Relaxed structures from a DFT study of acetone adsorbed on α-cristobalite SiO2(101) with 4.9 single silanols per nm²

They can include metastable forms and reference structures, such as a clean host or a free molecule. Learned potentials proposed many of the starting structures, and made any amorphous part.

A slab (C3H22O65Si32), relaxed in r2SCAN+rVV10 with the first 40 atoms held:
122
Lattice="12.8567 0 0 -2.0524 12.6918 0 0 0 29" pbc="T T F"
H 7.08 2.814 5
H 3.353 5.987 5
H -0.375 9.16 5
H 8.755 12.333 5
H 1.73 0.184 5.474
H 10.859 3.357 5.474
H 7.132 6.53 5.474
H 3.405 9.703 5.474
O 5.86 1.102 6.332
O 2.133 4.275 6.332
O 11.262 7.448 6.332
O 7.535 10.621 6.332
Si 6.589 2.542 6.355
Si 2.862 5.715 6.355
Si -0.866 8.888 6.355
Si 8.264 12.061 6.355
Si 2.254 0.294 6.843
O 9.267 0.518 6.773
Si 11.383 3.467 6.843
O 5.539 3.691 6.773
Si 7.656 6.64 6.843
O 1.812 6.864 6.773
Si 3.929 9.813 6.843
O 10.941 10.037 6.773
O 0 2.816 6.898
O 9.129 5.989 6.898
O 5.402 9.162 6.898
O 1.675 12.335 6.898
Si 5.232 0.017 7.345
O 2.383 1.84 7.29
Si 1.505 3.19 7.345
O 11.512 5.013 7.29
Si 10.634 6.363 7.345
O 7.785 8.186 7.29
Si 6.907 9.536 7.345
O 4.058 11.358 7.29
O 7.806 2.577 7.414
O 4.078 5.75 7.414
O 0.351 8.923 7.414
O 9.48 12.096 7.414
Si 5.375 4.89 7.842
Si 1.65 8.066 7.849
Si 10.782 11.239 7.849
Si 9.104 1.719 7.853
O 10.408 2.672 7.864
O 6.678 5.845 7.866
O 2.954 9.019 7.863
O -0.774 12.196 7.862
O 5.28 0.67 8.818
O 1.521 3.823 8.832
O 10.652 6.985 8.834
O 6.935 10.149 8.84
O 5.156 4.271 9.316
O 1.446 7.503 9.347
O 10.612 10.662 9.346
O 8.897 1.155 9.353
O 1.802 11.674 10.213
Si 4.619 0.407 10.257
O 0.064 2.194 10.278
Si 0.867 3.598 10.289
O 9.203 5.352 10.292
Si 10.008 6.757 10.295
O 5.468 8.549 10.325
Si 6.3 9.934 10.305
O 3.583 1.599 10.596
O -0.118 4.822 10.646
O 9.016 7.985 10.634
O 5.308 11.169 10.626
Si 5.675 4.492 10.826
Si 9.405 1.366 10.878
Si 1.971 7.702 10.866
Si -1.746 10.894 10.87
O 7.133 3.841 11.043
O 3.429 7.043 11.047
O 10.862 0.707 11.074
O -0.271 10.281 11.108
O 5.818 6.059 11.165
O -1.635 12.463 11.23
O 9.543 2.929 11.258
O 2.116 9.267 11.252
O 5.769 0.439 11.395
Si 12.391 1.118 11.373
O 2.041 3.57 11.408
Si 8.658 4.276 11.38
O 11.177 6.765 11.414
Si 4.967 7.418 11.372
O 7.464 9.943 11.428
Si 1.277 10.641 11.353
Si 3.374 2.723 11.74
O 4.631 3.746 11.821
Si -0.331 5.951 11.796
O 0.929 6.959 11.848
Si 8.808 9.113 11.783
O 10.072 10.123 11.83
Si 5.05 12.29 11.762
O 8.355 0.613 11.858
O 1.494 11.349 12.811
O 12.486 1.738 12.869
O 8.831 4.883 12.87
O 5.173 7.957 12.887
H 3.269 1.051 13.22
H 0.491 2.018 13.193
O 3.166 2.01 13.191
O 8.562 8.443 13.237
H 2.395 11.305 13.158
O 4.692 11.59 13.19
H 8.032 5.221 13.329
O -0.461 5.305 13.274
H 11.612 4.776 13.447
H 5.713 7.368 13.442
H 5.194 10.809 13.443
H 9.228 7.828 13.555
H 5.865 2.723 13.939
O 6.484 5.659 14.057
H 3.959 5.87 14.36
C 5.782 4.751 14.497
H 7.403 3.341 14.593
C 6.321 3.371 14.695
H 3.743 4.112 14.657
C 4.353 4.991 14.865
H 6.01 2.976 15.664
H 4.31 5.163 15.946

A slab (C3H22O65Si32), relaxed in r2SCAN+rVV10 with the first 40 atoms held:
122
Lattice="12.8567 0 0 -2.0524 12.6918 0 0 0 29" pbc="T T F"
H 7.08 2.814 5
H 3.353 5.987 5
H -0.375 9.16 5
H 8.755 12.333 5
H 1.73 0.184 5.474
H 10.859 3.357 5.474
H 7.132 6.53 5.474
H 3.405 9.703 5.474
O 5.86 1.102 6.332
O 2.133 4.275 6.332
O 11.262 7.448 6.332
O 7.535 10.621 6.332
Si 6.589 2.542 6.355
Si 2.862 5.715 6.355
Si -0.866 8.888 6.355
Si 8.264 12.061 6.355
Si 2.254 0.294 6.843
O 9.267 0.518 6.773
Si 11.383 3.467 6.843
O 5.539 3.691 6.773
Si 7.656 6.64 6.843
O 1.812 6.864 6.773
Si 3.929 9.813 6.843
O 10.941 10.037 6.773
O 0 2.816 6.898
O 9.129 5.989 6.898
O 5.402 9.162 6.898
O 1.675 12.335 6.898
Si 5.232 0.017 7.345
O 2.383 1.84 7.29
Si 1.505 3.19 7.345
O 11.512 5.013 7.29
Si 10.634 6.363 7.345
O 7.785 8.186 7.29
Si 6.907 9.536 7.345
O 4.058 11.358 7.29
O 7.806 2.577 7.414
O 4.078 5.75 7.414
O 0.351 8.923 7.414
O 9.48 12.096 7.414
Si 9.109 1.721 7.847
O 10.408 2.679 7.862
Si 5.377 4.89 7.851
O 6.678 5.847 7.864
Si 1.65 8.066 7.853
O 2.954 9.018 7.865
Si 10.774 11.238 7.85
O -0.774 12.187 7.865
O 5.275 0.624 8.841
O 1.541 3.832 8.823
O 10.675 7.008 8.821
O 6.895 10.167 8.833
O 8.941 1.153 9.345
O 5.183 4.293 9.341
O 10.52 10.672 9.341
O 1.457 7.506 9.36
O 0.13 2.119 10.221
O 9.18 5.348 10.193
O 1.751 11.655 10.248
Si 4.616 0.366 10.289
Si 0.886 3.551 10.263
Si 9.989 6.749 10.251
O 5.46 8.534 10.304
Si 6.257 9.949 10.3
O 3.598 1.586 10.601
O -0.156 4.738 10.606
O 8.981 7.957 10.592
O 5.27 11.163 10.679
Si 9.425 1.389 10.872
Si 5.664 4.504 10.873
Si 1.916 7.69 10.901
Si 11.047 10.839 10.861
O -0.341 10.192 10.979
O 10.89 0.765 11.128
O 7.142 3.906 11.114
O 9.557 2.96 11.232
O 5.768 6.075 11.225
O 3.386 7.073 11.151
Si 8.683 4.31 11.341
O 2.015 9.241 11.343
O -1.663 12.395 11.279
O 5.743 0.373 11.446
Si 12.444 1.101 11.369
O 2.046 3.579 11.39
O 11.14 6.724 11.39
Si 4.936 7.448 11.387
O 7.447 9.941 11.394
Si 1.168 10.623 11.358
Si 3.364 2.706 11.745
Si -0.394 5.865 11.743
O 8.356 0.658 11.819
O 4.626 3.717 11.836
O 0.868 6.875 11.834
Si 8.752 9.065 11.752
O 10.031 10.052 11.846
Si 5.075 12.3 11.833
O -0.176 1.809 12.821
O 8.893 5.02 12.798
O 1.256 11.345 12.805
O 5.118 8.033 12.896
H 0.731 1.764 13.156
O 3.02 1.974 13.161
H 9.79 4.965 13.155
O -0.713 5.141 13.169
H 8.674 7.391 13.232
H 6.02 8.266 13.153
O 8.415 8.318 13.16
H 3.345 1.072 13.269
H -0.424 4.226 13.263
O 5.056 11.711 13.323
H 1.799 10.883 13.479
H 4.314 11.208 13.698
H 2.724 7.251 14.085
H 1.337 8.339 14.311
O 3.046 10.212 14.436
C 2.268 7.991 14.75
C 3.245 9.104 14.923
H 5.247 9.565 15.509
H 4.821 7.824 15.613
H 2.084 7.484 15.699
C 4.466 8.844 15.744
H 4.187 8.965 16.796

A slab (C3H22O65Si32), relaxed in r2SCAN+rVV10 with the first 40 atoms held:
122
Lattice="12.8567 0 0 -2.0524 12.6918 0 0 0 29" pbc="T T F"
H 7.08 2.814 5
H 3.353 5.987 5
H -0.375 9.16 5
H 8.755 12.333 5
H 1.73 0.184 5.474
H 10.859 3.357 5.474
H 7.132 6.53 5.474
H 3.405 9.703 5.474
O 5.86 1.102 6.332
O 2.133 4.275 6.332
O 11.262 7.448 6.332
O 7.535 10.621 6.332
Si 6.589 2.542 6.355
Si 2.862 5.715 6.355
Si -0.866 8.888 6.355
Si 8.264 12.061 6.355
Si 2.254 0.294 6.843
O 9.267 0.518 6.773
Si 11.383 3.467 6.843
O 5.539 3.691 6.773
Si 7.656 6.64 6.843
O 1.812 6.864 6.773
Si 3.929 9.813 6.843
O 10.941 10.037 6.773
O 0 2.816 6.898
O 9.129 5.989 6.898
O 5.402 9.162 6.898
O 1.675 12.335 6.898
Si 5.232 0.017 7.345
O 2.383 1.84 7.29
Si 1.505 3.19 7.345
O 11.512 5.013 7.29
Si 10.634 6.363 7.345
O 7.785 8.186 7.29
Si 6.907 9.536 7.345
O 4.058 11.358 7.29
O 7.806 2.577 7.414
O 4.078 5.75 7.414
O 0.351 8.923 7.414
O 9.48 12.096 7.414
Si 1.645 8.063 7.849
Si 9.106 1.72 7.855
O 10.408 2.675 7.863
Si 5.377 4.892 7.856
O 6.68 5.848 7.863
O 2.954 9.013 7.866
Si 10.783 11.239 7.851
O -0.775 12.197 7.864
O 5.257 0.675 8.813
O 1.533 3.837 8.821
O 10.676 7.011 8.817
O 6.897 10.129 8.852
O 1.389 7.486 9.333
O 8.934 1.159 9.363
O 5.191 4.322 9.356
O 10.616 10.668 9.354
O 0.073 2.179 10.232
O 9.188 5.366 10.217
Si 9.994 6.771 10.25
O 1.813 11.665 10.238
Si 4.601 0.416 10.258
Si 0.862 3.593 10.259
Si 6.284 9.943 10.335
O 5.48 8.546 10.433
O 3.55 1.597 10.593
O -0.161 4.795 10.596
O 8.99 7.994 10.565
O 5.308 11.186 10.668
Si 9.409 1.393 10.896
Si 5.656 4.529 10.896
Si 1.923 7.662 10.85
Si -1.741 10.892 10.88
O 3.38 6.991 10.967
O 7.137 3.928 11.133
O -0.27 10.291 11.134
O 10.876 0.773 11.165
O 2.083 9.222 11.237
O 9.531 2.964 11.256
O 5.759 6.085 11.302
O -1.648 12.459 11.252
O 5.769 0.485 11.369
Si 12.428 1.142 11.377
O 2.019 3.601 11.39
Si 8.677 4.33 11.361
O 11.144 6.778 11.386
Si 4.864 7.429 11.441
O 7.489 9.967 11.423
Si 1.291 10.621 11.372
Si 3.336 2.727 11.737
Si -0.393 5.915 11.744
Si 8.816 9.095 11.738
O 4.615 3.708 11.829
O 0.881 6.904 11.835
O 10.068 10.114 11.837
Si 5.031 12.33 11.787
O 8.362 0.635 11.866
O -0.183 1.817 12.843
O 8.895 5.042 12.816
O 1.54 11.291 12.836
O 4.761 7.932 12.961
H 0.736 1.803 13.148
H 9.806 5.034 13.144
O 2.973 2.004 13.154
O -0.754 5.187 13.158
H 8.606 7.386 13.165
O 8.658 8.35 13.174
H 2.454 11.266 13.157
O 4.646 11.696 13.221
H 3.376 1.146 13.326
H -0.386 4.31 13.308
H 5.393 8.488 13.438
H 5.249 11.041 13.64
H 7.52 11.971 14.055
H 8.982 10.965 14.2
O 6.166 9.85 14.412
C 8.053 11.268 14.692
C 7.243 10.043 14.966
H 8.347 11.747 15.629
H 7.263 8.115 15.88
H 8.846 8.953 15.875
C 7.768 9.072 15.973
H 7.569 9.483 16.968

A slab (C3H22O65Si32), relaxed in r2SCAN+rVV10 with the first 40 atoms held:
122
Lattice="12.8567 0 0 -2.0524 12.6918 0 0 0 29" pbc="T T F"
H 7.08 2.814 5
H 3.353 5.987 5
H -0.375 9.16 5
H 8.755 12.333 5
H 1.73 0.184 5.474
H 10.859 3.357 5.474
H 7.132 6.53 5.474
H 3.405 9.703 5.474
O 5.86 1.102 6.332
O 2.133 4.275 6.332
O 11.262 7.448 6.332
O 7.535 10.621 6.332
Si 6.589 2.542 6.355
Si 2.862 5.715 6.355
Si -0.866 8.888 6.355
Si 8.264 12.061 6.355
Si 2.254 0.294 6.843
O 9.267 0.518 6.773
Si 11.383 3.467 6.843
O 5.539 3.691 6.773
Si 7.656 6.64 6.843
O 1.812 6.864 6.773
Si 3.929 9.813 6.843
O 10.941 10.037 6.773
O 0 2.816 6.898
O 9.129 5.989 6.898
O 5.402 9.162 6.898
O 1.675 12.335 6.898
Si 5.232 0.017 7.345
O 2.383 1.84 7.29
Si 1.505 3.19 7.345
O 11.512 5.013 7.29
Si 10.634 6.363 7.345
O 7.785 8.186 7.29
Si 6.907 9.536 7.345
O 4.058 11.358 7.29
O 7.806 2.577 7.414
O 4.078 5.75 7.414
O 0.351 8.923 7.414
O 9.48 12.096 7.414
Si 1.645 8.063 7.849
Si 9.106 1.72 7.855
O 10.408 2.675 7.863
Si 5.377 4.892 7.856
O 6.68 5.848 7.863
O 2.954 9.014 7.866
Si 10.783 11.239 7.851
O -0.775 12.197 7.864
O 5.256 0.675 8.813
O 1.532 3.837 8.821
O 10.675 7.011 8.817
O 6.898 10.131 8.851
O 1.392 7.485 9.333
O 8.934 1.159 9.363
O 5.19 4.324 9.357
O 10.616 10.667 9.353
O 0.069 2.182 10.233
O 9.186 5.367 10.218
Si 9.992 6.771 10.25
O 1.808 11.669 10.238
Si 4.598 0.418 10.257
Si 0.86 3.595 10.26
Si 6.282 9.944 10.333
O 5.478 8.546 10.426
O 3.549 1.601 10.591
O -0.161 4.798 10.595
O 8.988 7.995 10.566
O 5.305 11.187 10.665
Si 9.407 1.393 10.896
Si 5.655 4.531 10.897
Si 1.923 7.665 10.852
Si -1.744 10.893 10.879
O 3.38 6.995 10.976
O 7.136 3.93 11.134
O -0.273 10.292 11.137
O 10.873 0.774 11.167
O 2.081 9.226 11.235
O -1.649 12.461 11.25
O 9.529 2.964 11.256
O 5.759 6.087 11.302
O 5.766 0.485 11.368
Si 12.426 1.143 11.378
O 2.016 3.603 11.391
Si 8.676 4.331 11.362
O 11.142 6.78 11.386
Si 4.866 7.433 11.44
O 7.485 9.966 11.423
Si 1.288 10.624 11.372
Si 3.334 2.729 11.737
Si -0.394 5.918 11.744
Si 8.813 9.096 11.739
O 4.613 3.712 11.83
O 0.879 6.908 11.835
O 10.064 10.117 11.836
Si 5.028 12.329 11.785
O 8.358 0.634 11.865
O -0.184 1.815 12.845
O 8.894 5.041 12.818
O 1.538 11.293 12.836
O 4.772 7.946 12.959
H 0.736 1.801 13.149
H 9.805 5.034 13.145
O 2.972 2.005 13.153
O -0.755 5.19 13.158
H 8.603 7.39 13.169
O 8.655 8.353 13.175
H 2.453 11.267 13.157
O 4.643 11.695 13.218
H 3.377 1.147 13.325
H -0.383 4.314 13.311
H 5.415 8.492 13.43
H 5.247 11.043 13.641
H 7.482 12.019 13.992
H 8.964 11.044 14.127
O 6.181 9.877 14.423
C 8.041 11.342 14.634
C 7.262 10.108 14.954
H 8.348 11.848 15.552
H 8.902 9.063 15.847
H 7.328 8.212 15.932
C 7.826 9.177 15.976
H 7.658 9.62 16.963

A slab (C3H22O65Si32), relaxed in r2SCAN+rVV10 with the first 40 atoms held:
122
Lattice="12.8567 0 0 -2.0524 12.6918 0 0 0 29" pbc="T T F"
H 7.08 2.814 5
H 3.353 5.987 5
H -0.375 9.16 5
H 8.755 12.333 5
H 1.73 0.184 5.474
H 10.859 3.357 5.474
H 7.132 6.53 5.474
H 3.405 9.703 5.474
O 5.86 1.102 6.332
O 2.133 4.275 6.332
O 11.262 7.448 6.332
O 7.535 10.621 6.332
Si 6.589 2.542 6.355
Si 2.862 5.715 6.355
Si -0.866 8.888 6.355
Si 8.264 12.061 6.355
Si 2.254 0.294 6.843
O 9.267 0.518 6.773
Si 11.383 3.467 6.843
O 5.539 3.691 6.773
Si 7.656 6.64 6.843
O 1.812 6.864 6.773
Si 3.929 9.813 6.843
O 10.941 10.037 6.773
O 0 2.816 6.898
O 9.129 5.989 6.898
O 5.402 9.162 6.898
O 1.675 12.335 6.898
Si 5.232 0.017 7.345
O 2.383 1.84 7.29
Si 1.505 3.19 7.345
O 11.512 5.013 7.29
Si 10.634 6.363 7.345
O 7.785 8.186 7.29
Si 6.907 9.536 7.345
O 4.058 11.358 7.29
O 7.806 2.577 7.414
O 4.078 5.75 7.414
O 0.351 8.923 7.414
O 9.48 12.096 7.414
Si 10.782 11.24 7.849
Si 9.106 1.717 7.853
O 10.407 2.675 7.863
Si 5.376 4.891 7.851
O 6.68 5.845 7.864
Si 1.652 8.064 7.851
O 2.951 9.023 7.864
O -0.774 12.196 7.863
O 5.253 0.665 8.822
O 1.525 3.84 8.821
O 10.623 6.995 8.832
O 6.925 10.184 8.819
O 8.925 1.128 9.347
O 5.164 4.308 9.341
O 1.475 7.48 9.348
O 10.615 10.667 9.352
O 0.037 2.214 10.24
O 1.729 11.721 10.247
Si 4.578 0.44 10.263
Si 0.843 3.618 10.259
O 9.193 5.383 10.335
Si 9.974 6.799 10.297
O 5.474 8.531 10.251
Si 6.261 9.948 10.265
O 3.567 1.653 10.594
O -0.155 4.841 10.592
O 8.975 8.023 10.628
O 5.237 11.158 10.589
Si 9.392 1.36 10.883
Si 5.661 4.521 10.868
Si 1.956 7.709 10.879
Si 11.077 10.915 10.883
O 7.12 3.877 11.08
O 3.424 7.104 11.147
O 10.863 0.751 11.152
O 9.51 2.928 11.227
O 5.799 6.089 11.223
O 2.066 9.284 11.219
O -0.316 10.296 11.182
O -1.647 12.486 11.228
O 5.735 0.45 11.394
Si 12.405 1.156 11.373
O 2 3.625 11.391
Si 8.648 4.285 11.403
O 11.169 6.837 11.392
Si 4.978 7.468 11.377
O 7.42 9.983 11.387
Si 1.243 10.659 11.373
Si 3.329 2.775 11.74
Si -0.379 5.957 11.747
Si 5.01 12.28 11.737
O 8.334 0.58 11.831
O 4.601 3.767 11.833
O 0.895 6.953 11.839
Si 8.753 9.145 11.783
O 10.018 10.165 11.843
O -0.211 1.822 12.843
O 8.741 4.85 12.914
O 5.224 8.117 12.85
O 1.504 11.298 12.854
H 2.428 11.292 13.145
H 0.705 1.81 13.154
O 2.97 2.057 13.16
H 9.597 5.138 13.244
O -0.698 5.245 13.173
H 6.118 8.023 13.208
O 8.501 8.428 13.202
O 4.643 11.559 13.153
H -0.413 4.334 13.296
H -0.807 8.918 13.288
H 3.456 1.26 13.392
H 5.1 10.739 13.369
H 8.945 8.818 13.994
C -1.036 8.697 14.336
H 11.254 7.769 14.38
H -0.403 11.359 14.399
H -0.079 8.589 14.849
C 11.03 9.845 14.887
O 9.82 9.782 15.043
C -1.074 11.095 15.221
H -1.76 11.907 15.446
H -0.431 10.905 16.086

A slab (C3H22O65Si32), relaxed in r2SCAN+rVV10 with the first 40 atoms held:
122
Lattice="12.8567 0 0 -2.0524 12.6918 0 0 0 29" pbc="T T F"
H 7.08 2.814 5
H 3.353 5.987 5
H -0.375 9.16 5
H 8.755 12.333 5
H 1.73 0.184 5.474
H 10.859 3.357 5.474
H 7.132 6.53 5.474
H 3.405 9.703 5.474
O 5.86 1.102 6.332
O 2.133 4.275 6.332
O 11.262 7.448 6.332
O 7.535 10.621 6.332
Si 6.589 2.542 6.355
Si 2.862 5.715 6.355
Si -0.866 8.888 6.355
Si 8.264 12.061 6.355
Si 2.254 0.294 6.843
O 9.267 0.518 6.773
Si 11.383 3.467 6.843
O 5.539 3.691 6.773
Si 7.656 6.64 6.843
O 1.812 6.864 6.773
Si 3.929 9.813 6.843
O 10.941 10.037 6.773
O 0 2.816 6.898
O 9.129 5.989 6.898
O 5.402 9.162 6.898
O 1.675 12.335 6.898
Si 5.232 0.017 7.345
O 2.383 1.84 7.29
Si 1.505 3.19 7.345
O 11.512 5.013 7.29
Si 10.634 6.363 7.345
O 7.785 8.186 7.29
Si 6.907 9.536 7.345
O 4.058 11.358 7.29
O 7.806 2.577 7.414
O 4.078 5.75 7.414
O 0.351 8.923 7.414
O 9.48 12.096 7.414
Si 5.372 4.891 7.847
Si 9.105 1.719 7.855
O 10.409 2.673 7.864
O 6.68 5.84 7.867
Si 1.654 8.066 7.85
O 2.953 9.024 7.863
Si 10.78 11.237 7.854
O -0.775 12.193 7.864
O 5.27 0.66 8.821
O 1.515 3.822 8.832
O 10.657 7.004 8.826
O 6.938 10.167 8.829
O 5.109 4.308 9.329
O 8.918 1.158 9.361
O 1.491 7.492 9.351
O 10.59 10.659 9.351
O 9.233 5.288 10.174
O 5.525 8.462 10.24
O 1.766 11.659 10.204
Si 4.599 0.385 10.255
O 0.1 2.138 10.265
Si 0.877 3.559 10.287
Si 9.993 6.719 10.269
Si 6.292 9.89 10.278
O 3.57 1.578 10.601
O 8.967 7.906 10.643
O 5.261 11.085 10.627
O -0.138 4.753 10.671
Si 5.65 4.47 10.842
Si 9.386 1.347 10.901
O 7.121 3.818 10.944
Si 1.976 7.702 10.883
Si 11.073 10.842 10.887
O 10.863 0.749 11.14
O 3.442 7.087 11.148
O -0.3 10.25 11.108
O 9.48 2.905 11.326
Si 8.63 4.278 11.294
O 5.796 6.023 11.256
O 2.088 9.266 11.268
O -1.683 12.405 11.287
O 5.756 0.392 11.386
Si 12.412 1.101 11.394
O 2.053 3.579 11.4
O 11.164 6.743 11.389
Si 5.002 7.424 11.379
O 7.449 9.906 11.406
Si 1.242 10.636 11.354
O 8.343 0.536 11.838
Si 3.36 2.696 11.754
O 4.645 3.677 11.836
Si -0.354 5.927 11.765
O 0.911 6.928 11.818
Si 8.765 9.038 11.79
O 10.048 10.028 11.832
Si 5.024 12.225 11.754
O 8.723 5.135 12.646
O 5.257 8.093 12.843
O 1.456 11.352 12.807
O -0.229 1.776 12.863
H 6.182 8.114 13.133
H 0.673 1.731 13.208
O 3.022 1.966 13.17
O -0.632 5.307 13.249
O 8.413 8.384 13.226
H 2.352 11.289 13.166
O 4.668 11.531 13.184
H 3.332 1.059 13.279
H 5.077 10.682 13.381
H -0.218 4.467 13.465
H 8.94 7.654 13.611
H 10.377 3.551 13.987
C 8.813 5.036 14.063
H 8.753 2.884 14.179
H 10.537 5.917 14.164
H 6.751 4.496 14.316
H 7.06 6.24 14.332
C 9.412 3.703 14.47
O 9.634 6.116 14.466
C 7.439 5.271 14.654
H 9.543 3.678 15.552
H 7.492 5.254 15.742
